Relaxed structures from a DFT study of Na on Cd's site at the intrinsic stacking fault on (111) in CdTe (F-43m)

They can include metastable forms and reference structures, such as a clean host or a free molecule. Learned potentials proposed many of the starting structures, and made any amorphous part.

A guest at one site (Cd59NaTe60, charge -1), relaxed in r2SCAN:
120
Lattice="13.9106 -8.0313 0 0 16.0625 0 0 0 18.9464" pbc="T T T"
Cd 4.636 0.008 -0.001
Cd 9.29 -0.01 0.017
Cd 2.325 4.011 -0.001
Cd 6.948 4.012 0
Cd 13.893 8.022 0.017
Cd 4.636 8.051 0.017
Te 11.589 -4.012 2.817
Te 4.636 0.006 2.84
Te 13.906 0 2.818
Te 2.323 4.013 2.84
Te 6.95 4.013 2.84
Te 11.594 4.019 2.818
Te 9.278 8.032 2.818
Te 2.32 12.043 2.818
Te 6.953 12.043 2.817
Te 9.28 -0.004 2.851
Te 4.637 8.039 2.851
Te 13.904 8.027 2.851
Cd 9.273 -5.354 3.769
Cd 13.906 -5.346 3.773
Cd 6.95 -1.346 3.773
Cd 11.6 -1.343 3.791
Cd 4.636 2.677 3.83
Cd 9.278 2.685 3.774
Cd 2.309 6.692 3.773
Cd 6.964 6.693 3.774
Cd 11.584 6.688 3.791
Cd 0 10.708 3.769
Cd 4.637 10.717 3.791
Cd 2.323 14.716 3.773
Te 9.273 -5.354 6.604
Te 13.899 -5.343 6.603
Te 6.952 -1.353 6.603
Te 11.595 -1.34 6.625
Te 9.285 2.688 6.604
Te 2.303 6.698 6.603
Te 6.97 6.698 6.603
Te 11.589 6.691 6.625
Te 0 10.708 6.605
Te 4.637 10.712 6.625
Te 2.321 14.709 6.603
Te 4.636 2.677 6.653
Cd 11.593 -6.688 7.568
Cd 4.637 -2.674 7.595
Cd 9.269 -2.678 7.568
Cd 2.288 1.321 7.579
Cd 6.985 1.322 7.579
Cd 11.591 1.343 7.568
Cd 0.002 5.353 7.595
Cd 4.637 5.388 7.579
Cd 9.271 5.353 7.595
Cd 2.315 9.367 7.568
Cd 6.958 9.367 7.568
Cd 0.004 13.384 7.568
Te 4.636 -2.654 10.431
Te 9.303 -2.701 10.408
Te 2.224 1.285 10.37
Te 7.046 1.286 10.371
Te 11.627 1.326 10.408
Te 0.019 5.343 10.431
Te 9.254 5.343 10.432
Te 13.88 5.33 10.408
Te 4.636 5.462 10.37
Te 2.311 9.408 10.408
Te 6.961 9.409 10.408
Te 11.555 9.357 10.408
Cd 13.896 -5.397 11.338
Cd 6.998 -1.328 11.338
Cd 9.285 2.635 11.339
Cd 2.348 6.726 11.338
Cd 6.924 6.726 11.338
Cd 2.274 14.735 11.338
Cd 9.273 -5.353 11.377
Cd 11.609 -1.348 11.352
Na 4.635 2.678 11.362
Cd 11.574 6.683 11.352
Cd -0.001 10.709 11.378
Cd 4.636 10.729 11.352
Te 9.273 -5.354 14.221
Te 2.312 -1.327 14.199
Te 6.959 -1.326 14.199
Te 11.595 -1.34 14.203
Te 0.007 2.667 14.199
Te 9.265 2.667 14.2
Te 2.33 6.691 14.199
Te 6.941 6.691 14.199
Te 11.587 6.691 14.204
Te -0.001 10.708 14.221
Te 4.636 10.713 14.203
Te 4.636 2.677 14.323
Cd 11.604 -6.691 15.143
Cd 4.636 -2.662 15.128
Cd 9.265 -2.667 15.143
Cd 11.579 1.341 15.143
Cd 0.011 5.347 15.128
Cd 9.26 5.347 15.128
Cd 2.323 9.358 15.143
Cd 6.95 9.358 15.143
Cd 0.006 13.395 15.143
Cd 2.339 1.351 15.188
Cd 6.933 1.351 15.189
Cd 4.636 5.33 15.188
Te 4.636 -2.667 17.979
Te 9.278 -2.676 17.989
Te 2.297 1.326 18.033
Te 6.975 1.326 18.034
Te 11.593 1.334 17.989
Te 0.008 5.349 17.979
Te 9.264 5.349 17.98
Te 4.636 5.378 18.033
Te 13.905 5.355 17.989
Te 2.321 9.374 17.989
Te 6.952 9.374 17.989
Te 11.589 9.365 17.989
Cd 6.952 -4.009 18.924
Cd 11.598 -4.016 18.924
Cd 11.585 4.015 18.924
Cd 0.004 8.026 18.924
Cd 9.269 8.026 18.924
Cd 2.321 12.053 18.924

A guest at one site (Cd59NaTe60, charge -1), relaxed in r2SCAN:
120
Lattice="13.9106 -8.0313 0 0 16.0625 0 0 0 18.9464" pbc="T T T"
Cd 6.955 -4.015 0.006
Cd 0.005 0.003 0.009
Cd 4.631 0.003 0.009
Cd 9.273 0.001 0.006
Cd 2.318 4.01 0.009
Cd 11.592 4.016 0.006
Cd 0 8.031 0.006
Cd 4.636 8.031 0.006
Cd 9.274 8.032 0.006
Te 6.944 -4.007 2.84
Te 11.564 -3.999 2.794
Te 0.013 0.008 2.836
Te 4.623 0.008 2.836
Te 9.261 0.005 2.84
Te 2.318 4.001 2.836
Te 6.983 4.032 2.794
Te 11.603 4.024 2.84
Te 0.001 8.018 2.84
Te 4.635 8.018 2.84
Te 9.286 8.037 2.84
Te 2.318 12.015 2.794
Cd 9.268 -5.344 3.78
Cd 13.871 -5.331 3.787
Cd 6.933 -1.326 3.8
Cd 11.58 -1.339 3.78
Cd 4.676 2.7 3.786
Cd 9.279 2.688 3.78
Cd 2.318 6.668 3.8
Cd 6.966 6.692 3.78
Cd 11.614 6.706 3.8
Cd 0.006 10.699 3.779
Cd 4.63 10.699 3.779
Cd 2.318 14.679 3.787
Te 13.826 -5.305 6.575
Te 6.935 -1.327 6.635
Te 11.562 -1.318 6.615
Te 13.907 2.641 6.614
Te 4.72 2.725 6.575
Te 9.305 2.693 6.614
Te 2.318 6.671 6.636
Te 6.985 6.713 6.614
Te 11.611 6.704 6.635
Te 4.638 10.672 6.614
Te 9.24 10.725 6.614
Te 2.318 14.628 6.575
Cd 11.582 -6.649 7.541
Cd 13.869 -2.691 7.541
Cd 6.963 1.382 7.541
Cd 4.679 5.34 7.54
Cd 0.033 13.356 7.54
Cd 4.604 13.357 7.54
Cd 9.253 -2.665 7.562
Na 2.317 1.339 7.584
Cd 11.591 1.339 7.573
Cd 9.294 5.366 7.562
Cd 2.318 9.347 7.563
Cd 6.954 9.37 7.573
Te 11.599 -6.681 10.403
Te 9.271 -2.676 10.413
Te 13.904 -2.689 10.403
Te 11.592 1.339 10.418
Te 6.948 1.35 10.403
Te 4.642 5.342 10.403
Te 9.275 5.355 10.413
Te 2.318 9.368 10.413
Te 6.955 9.37 10.418
Te 0.013 13.386 10.403
Te 4.623 13.386 10.403
Te 2.318 1.339 10.535
Cd 6.941 -1.331 11.332
Cd 2.318 6.677 11.332
Cd 11.605 6.701 11.332
Cd 9.283 -5.359 11.354
Cd 2.318 -1.316 11.399
Cd 11.601 -1.344 11.354
Cd 0.019 2.666 11.399
Cd 4.617 2.666 11.4
Cd 9.263 2.672 11.354
Cd 6.945 6.687 11.354
Cd 0 10.72 11.354
Cd 4.636 10.72 11.354
Te 9.27 -5.353 14.205
Te 13.894 -5.344 14.247
Te 6.948 -1.334 14.189
Te 11.589 -1.336 14.205
Te 4.653 2.687 14.248
Te 9.276 2.678 14.205
Te 13.909 2.674 14.205
Te 2.318 6.685 14.189
Te 6.957 6.695 14.205
Te 11.598 6.697 14.189
Te 4.637 10.706 14.205
Te 2.318 14.705 14.247
Cd 9.263 -2.671 15.137
Cd 2.318 1.339 15.139
Cd 9.284 5.36 15.137
Cd 2.318 9.358 15.137
Cd 4.647 -2.683 15.163
Cd 6.965 1.333 15.163
Cd 11.592 1.339 15.155
Cd 13.9 5.349 15.163
Cd 0 5.366 15.163
Cd 4.637 5.366 15.163
Cd 6.955 9.37 15.155
Cd 11.581 9.364 15.163
Te 4.641 -2.676 17.999
Te 9.259 -2.669 17.977
Te 2.318 1.339 17.989
Te 6.957 1.334 17.999
Te 11.592 1.339 17.998
Te 0.002 5.358 17.999
Te 4.634 5.358 17.999
Te 9.287 5.362 17.977
Te 13.905 5.355 17.999
Te 2.318 9.354 17.977
Te 6.955 9.37 17.998
Te 11.59 9.366 17.999
Cd 11.579 -4.008 18.912
Cd 6.968 4.023 18.912
Cd 2.318 12.032 18.912

A guest at one site (Cd59NaTe60, charge -1), relaxed in r2SCAN:
120
Lattice="13.9106 -8.0313 0 0 16.0625 0 0 0 18.9464" pbc="T T T"
Cd 0.024 0.015 0.027
Cd 4.611 0.014 0.028
Cd 2.317 3.987 0.028
Te 6.959 -4.017 2.826
Te 11.6 -4.02 2.822
Te 9.277 -0.003 2.826
Te 6.945 4.011 2.822
Te 11.586 4.014 2.826
Te -0.001 8.037 2.826
Te 4.635 8.037 2.826
Te 9.268 8.028 2.826
Te 2.317 12.057 2.822
Te 4.654 -0.01 2.872
Te 2.317 4.037 2.872
Te 13.891 8.021 2.871
Cd 9.279 -5.355 3.766
Cd 2.317 -1.331 3.79
Cd 6.971 -1.348 3.789
Cd 11.595 -1.343 3.765
Cd 0.005 2.674 3.79
Cd 4.63 2.674 3.79
Cd 9.266 2.676 3.765
Cd 2.317 6.713 3.789
Cd 6.95 6.688 3.765
Cd 11.574 6.683 3.789
Cd 0.001 10.715 3.766
Cd 4.633 10.715 3.766
Te 9.272 -5.353 6.607
Te 2.317 -1.335 6.631
Te 6.966 -1.346 6.624
Te 11.59 -1.339 6.607
Te 0.002 2.675 6.632
Te 4.632 2.675 6.631
Te 9.273 2.679 6.607
Te 2.317 6.707 6.623
Te 6.955 6.693 6.606
Te 11.578 6.686 6.623
Te -0.001 10.708 6.607
Te 4.635 10.708 6.607
Cd 4.641 -2.679 7.564
Cd 9.282 -2.682 7.581
Cd 2.317 1.339 7.619
Cd 6.959 1.336 7.564
Cd 11.591 1.339 7.561
Cd 9.263 5.349 7.581
Cd -0.001 5.36 7.564
Cd 4.635 5.36 7.564
Cd 13.904 5.352 7.564
Cd 2.317 9.38 7.581
Cd 6.954 9.37 7.561
Cd 11.586 9.367 7.564
Te 4.65 -2.681 10.398
Te 9.279 -2.68 10.419
Te 2.317 1.339 10.448
Te 6.965 1.328 10.398
Te 11.591 1.339 10.402
Te 13.895 5.35 10.398
Te 0.002 5.369 10.398
Te 4.632 5.369 10.398
Te 9.266 5.351 10.419
Te 2.317 9.377 10.419
Te 6.954 9.37 10.402
Te 11.579 9.359 10.398
Cd 13.88 -5.337 11.376
Cd 6.957 -1.34 11.379
Cd 11.598 -1.336 11.368
Cd 4.665 2.694 11.376
Cd 9.27 2.67 11.368
Cd 13.903 2.683 11.368
Cd 2.317 6.697 11.379
Cd 6.947 6.695 11.368
Cd 11.587 6.691 11.38
Cd 4.641 10.714 11.368
Cd 9.274 10.701 11.368
Cd 2.317 14.691 11.377
Te 13.812 -5.298 14.167
Te 6.94 -1.33 14.218
Te 11.564 -1.315 14.207
Te 13.903 2.642 14.206
Te 4.731 2.732 14.168
Te 9.305 2.689 14.207
Te 2.317 6.676 14.217
Te 6.981 6.716 14.207
Te 11.606 6.701 14.218
Te 4.641 10.674 14.207
Te 9.239 10.72 14.206
Te 2.317 14.615 14.169
Cd 11.579 -6.658 15.13
Cd 9.256 -2.667 15.145
Cd 13.873 -2.683 15.13
Na 2.315 1.341 15.139
Cd 6.966 1.374 15.13
Cd 4.672 5.347 15.13
Cd 9.289 5.365 15.144
Cd 2.317 9.351 15.144
Cd 0.024 13.358 15.13
Cd 4.611 13.358 15.13
Cd 11.59 1.339 15.166
Cd 6.954 9.371 15.166
Te 4.641 -2.665 17.987
Te 9.28 -2.681 17.991
Te 6.946 1.328 17.987
Te 11.591 1.339 18.005
Te 9.265 5.35 17.991
Te 0.012 5.353 17.987
Te 4.621 5.353 17.986
Te 13.903 5.367 17.987
Te 2.317 9.378 17.991
Te 6.954 9.37 18.005
Te 11.599 9.359 17.987
Te 2.318 1.339 18.099
Cd 6.948 -4.006 18.927
Cd 11.608 -4.025 18.918
Cd 9.262 0.001 18.927
Cd 6.936 4.006 18.918
Cd 11.596 4.025 18.926
Cd 0.004 8.022 18.926
Cd 4.631 8.022 18.926
Cd 9.283 8.032 18.926
Cd 2.316 12.067 18.918

A guest at one site (Cd59NaTe60, charge -1), relaxed in r2SCAN:
120
Lattice="13.9106 -8.0313 0 0 16.0625 0 0 0 18.9464" pbc="T T T"
Cd 0.022 0.013 0.01
Cd 4.637 -0.044 0.002
Cd 9.252 0.013 0.01
Cd 2.28 4.038 0.002
Cd 6.994 4.038 0.002
Cd 4.637 8.006 0.01
Te 11.56 -4 2.831
Te 4.637 -0.097 2.79
Te 0.018 0.01 2.845
Te 9.257 0.01 2.845
Te 13.882 0.02 2.831
Te 11.623 4.031 2.832
Te 2.234 4.065 2.79
Te 7.038 4.064 2.79
Te 4.637 8.011 2.845
Te 9.303 8.051 2.831
Te 2.316 12.012 2.831
Te 6.957 12.013 2.832
Cd 9.273 -5.354 3.783
Cd 13.902 -5.315 3.75
Cd 6.926 -1.364 3.75
Cd 11.572 -1.327 3.773
Na 4.636 2.677 3.785
Cd 9.281 2.716 3.75
Cd 2.281 6.681 3.75
Cd 6.993 6.68 3.75
Cd 11.613 6.705 3.773
Cd -0.001 10.709 3.783
Cd 4.637 10.684 3.773
Cd 2.348 14.698 3.75
Te 9.274 -5.354 6.623
Te 2.316 -1.327 6.608
Te 6.958 -1.327 6.608
Te 11.596 -1.34 6.62
Te 0.009 2.669 6.608
Te 9.265 2.669 6.608
Te 2.33 6.689 6.608
Te 6.944 6.69 6.608
Te 11.588 6.691 6.619
Te 0 10.709 6.623
Te 4.637 10.713 6.619
Te 4.637 2.677 6.734
Cd 4.637 -2.66 7.549
Cd 0.015 5.346 7.55
Cd 9.259 5.346 7.55
Cd 11.604 -6.687 7.554
Cd 9.263 -2.67 7.554
Cd 11.581 1.344 7.554
Cd 2.34 1.351 7.601
Cd 6.934 1.351 7.602
Cd 4.637 5.33 7.601
Cd 2.32 9.358 7.554
Cd 6.954 9.358 7.554
Cd 0.01 13.393 7.554
Te 11.59 -6.689 10.406
Te 4.637 -2.677 10.406
Te 9.272 -2.68 10.406
Te 2.302 1.329 10.449
Te 6.971 1.329 10.449
Te 11.594 1.342 10.406
Te -0.001 5.355 10.406
Te 4.637 5.373 10.449
Te 9.274 5.355 10.406
Te 2.314 9.37 10.406
Te 6.959 9.37 10.406
Te 0.001 13.382 10.406
Cd 11.589 -1.337 11.348
Cd 4.637 2.677 11.346
Cd 11.595 6.695 11.348
Cd 4.637 10.705 11.348
Cd 9.273 -5.354 11.363
Cd 13.9 -5.35 11.373
Cd 6.956 -1.349 11.373
Cd 9.284 2.682 11.373
Cd 2.309 6.699 11.373
Cd 6.964 6.699 11.373
Cd 0 10.709 11.363
Cd 2.317 14.713 11.373
Te 9.274 -5.354 14.209
Te 2.321 -1.341 14.214
Te 6.952 -1.341 14.214
Te 11.575 -1.328 14.193
Te -0.001 2.681 14.214
Te 4.637 2.677 14.2
Te 9.274 2.681 14.214
Te 2.314 6.691 14.214
Te 6.959 6.691 14.214
Te 11.609 6.703 14.193
Te 0 10.709 14.209
Te 4.637 10.689 14.193
Cd 13.891 -2.665 15.138
Cd 9.293 5.366 15.137
Cd 4.637 13.363 15.137
Cd 11.595 -6.688 15.164
Cd 9.269 -2.677 15.164
Cd 2.323 1.342 15.166
Cd 6.95 1.342 15.166
Cd 11.59 1.343 15.164
Cd 4.637 5.349 15.166
Cd 2.316 9.366 15.164
Cd 6.958 9.366 15.164
Cd 0.005 13.386 15.164
Te 11.604 -6.686 17.999
Te 9.262 -2.67 17.999
Te 13.881 -2.66 17.963
Te 2.332 1.346 17.994
Te 6.942 1.347 17.994
Te 11.58 1.345 17.999
Te 4.637 5.339 17.994
Te 9.303 5.372 17.963
Te 2.319 9.356 17.999
Te 6.955 9.356 17.999
Te 0.011 13.393 17.999
Te 4.637 13.351 17.963
Cd 11.585 -4.006 18.944
Cd 13.898 0.002 18.944
Cd 11.6 4.026 18.944
Cd 9.286 8.033 18.944
Cd 2.323 12.036 18.944
Cd 6.951 12.036 18.944

A guest at one site (Cd59NaTe60, charge -1), relaxed in r2SCAN:
120
Lattice="13.9106 -8.0313 0 0 16.0625 0 0 0 18.9464" pbc="T T T"
Na 13.909 -8.031 0.004
Cd 9.272 0 0.001
Cd 4.635 8.031 0.001
Te 6.961 -4.019 2.831
Te 11.604 -4.018 2.823
Te 4.628 -0.009 2.823
Te 9.273 0 2.841
Te 2.305 4.014 2.823
Te 6.948 4.012 2.831
Te 11.587 4.028 2.823
Te -0.001 8.04 2.83
Te 4.636 8.032 2.841
Te 9.282 8.022 2.823
Te 2.322 12.059 2.823
Te -0.001 0 2.954
Cd 9.29 -5.364 3.759
Cd 2.297 -1.326 3.814
Cd 6.943 -1.337 3.762
Cd 11.596 -1.349 3.762
Cd -0.001 2.654 3.814
Cd 4.619 2.668 3.759
Cd 9.28 2.687 3.763
Cd 2.313 6.682 3.763
Cd 6.967 6.694 3.762
Cd 11.612 6.705 3.814
Cd -0.001 10.728 3.758
Cd 4.629 10.718 3.763
Te 9.278 -5.357 6.609
Te 6.956 -1.343 6.61
Te 11.595 -1.334 6.61
Te 4.631 2.675 6.609
Te 9.267 2.679 6.61
Te 2.314 6.697 6.61
Te 6.952 6.688 6.61
Te -0.001 10.715 6.609
Te 4.641 10.71 6.61
Te 2.338 -1.35 6.657
Te -0.001 2.701 6.657
Te 11.571 6.682 6.657
Cd 11.596 -6.695 7.574
Cd 4.652 -2.686 7.589
Cd 9.278 -2.677 7.553
Cd 2.313 1.336 7.574
Cd 6.951 1.335 7.554
Cd 11.589 1.344 7.553
Cd 9.256 5.345 7.589
Cd -0.001 5.374 7.589
Cd 4.631 5.354 7.553
Cd 2.32 9.375 7.553
Cd 6.957 9.366 7.554
Cd -0.001 13.391 7.574
Te 11.589 -6.692 10.419
Te 4.641 -2.68 10.428
Te 9.272 -2.669 10.399
Te 2.319 1.34 10.419
Te 6.961 1.335 10.399
Te 11.584 1.334 10.399
Te -0.001 5.36 10.429
Te 4.636 5.363 10.399
Te 9.267 5.351 10.428
Te 2.324 9.365 10.399
Te 6.946 9.366 10.399
Te -0.001 13.384 10.419
Cd 9.261 -5.348 11.342
Cd 4.646 2.683 11.342
Cd -0.001 10.696 11.341
Cd 13.909 -5.353 11.38
Cd 2.318 -1.339 11.379
Cd 6.957 -1.336 11.374
Cd 11.587 -1.337 11.374
Cd 9.273 2.673 11.374
Cd 2.321 6.695 11.374
Cd 6.951 6.695 11.374
Cd 11.59 6.692 11.38
Cd 4.635 10.704 11.374
Te 9.243 -5.338 14.173
Te 11.589 -1.353 14.212
Te 2.303 -1.331 14.212
Te 6.943 -1.33 14.213
Te 13.909 2.642 14.173
Te -0.001 2.661 14.212
Te 4.665 2.694 14.173
Te 9.286 2.683 14.212
Te 2.319 6.678 14.213
Te 6.965 6.701 14.212
Te 11.605 6.7 14.212
Te 4.623 10.714 14.213
Cd 11.551 -6.67 15.165
Cd 4.615 -2.665 15.169
Cd 9.259 -2.677 15.159
Cd 13.909 -2.701 15.169
Cd 6.962 1.35 15.158
Cd 11.597 1.326 15.159
Cd 2.358 1.361 15.165
Cd 4.649 5.355 15.158
Cd 9.293 5.366 15.169
Cd 2.311 9.357 15.159
Cd 6.947 9.381 15.159
Cd -0.001 13.338 15.164
Te 11.506 -6.644 17.953
Te 4.62 -2.668 18.004
Te 9.245 -2.657 17.993
Te 11.588 1.304 17.993
Te 2.401 1.387 17.953
Te 6.985 1.353 17.993
Te -0.001 5.335 18.004
Te 4.664 5.374 17.993
Te 9.289 5.363 18.005
Te 2.32 9.335 17.993
Te 6.923 9.384 17.993
Te -0.001 13.288 17.953
Cd 6.935 -4.005 18.933
Cd 11.555 -4.028 18.912
Cd 4.643 0.037 18.912
Cd 13.909 -0.023 18.932
Cd 2.355 4.003 18.912
Cd 6.974 4.027 18.933
Cd 11.62 3.989 18.912
Cd 9.264 8.068 18.912
Cd 2.289 12.021 18.912
